Relaxed surfaces of BaSi2 (P-3m1)

Miller indices refer to the conventional cell with roughly a = 4.0 Å, c = 5.3 Å. A slab's termination, or an adsorbate's site, needn't be the most stable one. Unless it was free, the lattice is the bulk crystal's, which may come from another functional.

A (0001) slab with Ba beyond the crystal's formula (Ba3Si4), relaxed in r2SCAN:
7
Lattice="4.0575 0 0 -2.0288 3.5139 0 0 0 26.5399" pbc="T T F"
Ba 0 0 8.218
Si 0 2.343 10.415
Si 2.029 1.171 10.902
Ba 0 0 13.27
Si 0 2.343 15.638
Si 2.029 1.171 16.125
Ba 0 0 18.322

A (0001) slab with Si2 beyond the crystal's formula (Ba2Si6), relaxed in r2SCAN:
8
Lattice="4.0575 0 0 -2.0288 3.5139 0 0 0 27.2214" pbc="T T F"
Si 0 2.343 8.039
Si 2.029 1.171 8.43
Ba 0 0 10.967
Si 0 2.343 13.279
Si 2.029 1.171 13.942
Ba 0 0 16.255
Si 0 2.343 18.792
Si 2.029 1.171 19.183
